Relaxed surfaces of NiGa (Pm-3m)

Miller indices refer to the conventional cell with roughly a = 2.9 Å. A slab's termination, or an adsorbate's site, needn't be the most stable one. Unless it was free, the lattice is the bulk crystal's, which may come from another functional.

A (110) slab with OH added as an adsorbate (Ga8HNi8O), relaxed in RPBE with the first 8 atoms held:
18
Lattice="2.9452 4.1652 0 -2.9452 4.1652 0 0 0 20.2277" pbc="T T F"
Ga -1.473 2.083 5.58
Ga 1.473 2.083 5.58
Ni 0 0 5.828
Ni 0 4.165 5.828
Ga -1.473 4.165 7.785
Ga 1.473 4.165 7.785
Ni 0 2.083 7.897
Ni 0 6.248 7.897
Ni 0.061 0.165 9.943
Ga -1.519 2.18 9.935
Ga 1.533 2.255 9.909
Ni -0.076 4.252 9.858
Ni 0.052 2.27 11.769
Ni -0.039 6.518 11.987
Ga 1.405 4.395 12.05
Ga -1.425 4.506 12.289
O -2.157 3.377 13.712
H -1.464 2.813 14.103

A (110) slab with OH added as an adsorbate (Ga8HNi8O), relaxed in RPBE with the first 8 atoms held:
18
Lattice="2.9452 4.1652 0 -2.9452 4.1652 0 0 0 20.2277" pbc="T T F"
Ga -1.473 2.083 5.58
Ga 1.473 2.083 5.58
Ni 0 0 5.828
Ni 0 4.165 5.828
Ga -1.473 4.165 7.785
Ga 1.473 4.165 7.785
Ni 0 2.083 7.897
Ni 0 6.248 7.897
Ni 0 4.164 9.756
Ga -1.474 6.239 9.915
Ga 1.474 6.239 9.915
Ni 0 8.324 10.072
Ni 0 2.19 11.834
Ni 0 6.103 11.827
Ga -1.505 4.135 12.343
Ga 1.505 4.135 12.343
O 0 0.007 13.882
H 0 0.873 14.334

A (110) slab with OH added as an adsorbate (Ga8HNi8O), relaxed in RPBE with the first 8 atoms held:
18
Lattice="2.9452 4.1652 0 -2.9452 4.1652 0 0 0 20.2277" pbc="T T F"
Ga -1.473 2.083 5.58
Ga 1.473 2.083 5.58
Ni 0 0 5.828
Ni 0 4.165 5.828
Ga -1.473 4.165 7.785
Ga 1.473 4.165 7.785
Ni 0 2.083 7.897
Ni 0 6.248 7.897
Ga 1.473 2.129 9.905
Ni -2.872 4.165 9.914
Ni -0.061 4.165 9.859
Ga 1.473 6.202 9.905
Ni -0.004 2.083 11.815
Ni -0.004 6.247 11.815
Ga 1.462 4.165 12.114
Ga -1.467 4.165 12.42
O -1.787 4.165 14.257
H -0.963 4.165 14.775
